Relaxed structures from a DFT study of SiMe3(NEt2) adsorbed on bare monoclinic WO3(001)

They can include metastable forms and reference structures, such as a clean host or a free molecule. Learned potentials proposed many of the starting structures, and made any amorphous part.

A slab (C7H19NO96SiW32), relaxed in r2SCAN+rVV10 with the first 64 atoms held:
156
Lattice="10.4162 0 0 -0.0416 10.4161 0 0 0 37" pbc="T T F"
O 4.424 1.112 5
O 9.318 1.441 5.007
O 9.612 6.32 5
O 4.089 6.649 5.007
W 4.149 1.048 6.661
W 9.277 1.123 6.662
O 8.126 4.812 6.746
O 2.88 4.854 6.699
W 4.048 6.331 6.662
W 9.336 6.256 6.661
O 2.897 10.02 6.746
O 8.067 10.062 6.699
O 2.665 2.281 6.782
O 5.561 5.127 6.781
O 7.852 7.489 6.782
O 0.332 10.335 6.781
O 7.856 2.3 7.171
O 0.109 2.528 7.24
O 5.28 2.561 7.194
O 0.368 5.108 7.168
O 2.628 7.508 7.171
O 5.297 7.737 7.24
O 0.051 7.769 7.194
O 5.555 10.316 7.168
W 1.564 3.659 7.407
W 6.673 3.763 7.408
W 6.751 8.867 7.407
W 1.444 8.971 7.408
O 9.296 0.739 8.964
O 3.805 1.02 8.976
O 4.067 5.947 8.964
O 8.992 6.228 8.976
O 1.916 3.687 9.095
O 6.723 4.072 9.104
O 7.103 8.895 9.095
O 1.494 9.28 9.104
W 4.215 0.994 10.665
W 9.344 1.102 10.664
O 0.459 2.131 10.727
O 5.624 2.179 10.667
O 8.207 2.538 10.728
O 0.05 4.708 10.725
W 9.402 6.202 10.665
W 4.115 6.31 10.664
O 5.646 7.339 10.727
O 0.395 7.387 10.667
O 2.978 7.746 10.728
O 5.237 9.916 10.725
O 3.039 2.491 11.233
O 5.211 4.751 11.222
O 2.626 5.152 11.223
O 8.226 7.699 11.233
O -0.018 9.959 11.222
O 7.813 10.36 11.223
W 1.601 3.622 11.293
W 6.707 3.693 11.293
O 7.883 5.107 11.284
W 6.788 8.83 11.293
W 1.478 8.902 11.293
O 2.654 10.315 11.284
O 4.554 1.029 12.857
O 9.432 1.367 12.868
O 9.741 6.237 12.857
O 4.203 6.575 12.868
O 6.74 3.258 12.978
O 1.205 3.589 12.988
O 1.51 8.466 12.978
O 6.394 8.795 12.989
W 9.462 0.924 14.551
W 4.157 0.991 14.551
O 2.722 2.131 14.616
O 3.069 4.717 14.558
O 8.324 4.676 14.627
O 5.744 5.091 14.63
W 4.233 6.131 14.551
W 9.348 6.197 14.555
O 7.915 7.34 14.629
O 3.095 9.883 14.619
O 8.254 9.927 14.559
O 0.514 10.298 14.63
O 7.966 2.088 15.11
O 5.294 2.497 15.114
O 0.497 5.129 15.108
O 2.74 7.295 15.112
O 0.07 7.705 15.121
O 5.678 10.338 15.106
O 0.13 2.449 15.18
W 6.82 3.517 15.183
W 1.542 3.619 15.181
O 5.318 7.655 15.178
W 1.595 8.726 15.182
W 6.726 8.829 15.178
O 9.445 0.561 16.734
O 3.861 0.937 16.745
O 4.217 5.761 16.738
O 9.073 6.13 16.755
O 1.953 3.597 16.872
O 6.865 3.865 16.886
O 7.12 8.819 16.872
O 1.656 9.091 16.884
W 9.485 0.86 18.433
W 4.192 0.955 18.438
W 4.256 6.062 18.437
W 9.395 6.158 18.451
O 0.441 7.304 18.609
O 0.486 2.052 18.668
O 5.661 2.081 18.652
O 8.332 2.34 18.691
O 0.168 4.707 18.673
O 5.665 7.262 18.674
O 3.1 7.545 18.685
O 5.342 9.925 18.692
O 8.288 7.578 19.013
O 3.112 2.353 19.066
O 5.373 4.701 19.075
O 2.808 5.027 19.1
O 8.039 4.992 19.099
O 0.151 9.913 19.061
O 2.828 10.201 19.139
O 7.994 10.239 19.078
W 6.885 3.499 19.186
W 1.608 3.553 19.18
W 1.658 8.708 19.172
W 6.792 8.767 19.167
O 1.627 8.412 20.84
O 6.566 8.708 20.847
O 6.891 3.23 20.857
O 1.341 3.5 20.851
H 9.382 6.848 20.912
H 9.499 5.082 21.259
H 9.177 9.301 21.346
H 0.527 6.122 21.387
C 9.863 6.077 21.524
H 8.727 0.423 22.07
H -0.026 10.339 22.099
C 9.36 9.985 22.175
H 7.023 7.069 22.666
H 7.175 5.387 23.164
Si 9.355 6.478 23.286
C 7.5 6.406 23.391
H 1.242 9.205 23.496
C 9.101 9.281 23.509
H 8.046 9.008 23.567
H 1.49 7.488 23.67
N 9.905 8.086 23.699
C 0.884 8.323 24.034
H 9.872 4.237 24.129
H 9.297 9.979 24.333
C 10.156 5.246 24.435
H 0.83 5.295 24.407
H 7.132 6.662 24.387
H 9.833 5.39 25.468
C 1.103 8.502 25.535
H 2.153 8.713 25.743
H 0.508 9.331 25.92
H 0.817 7.599 26.076
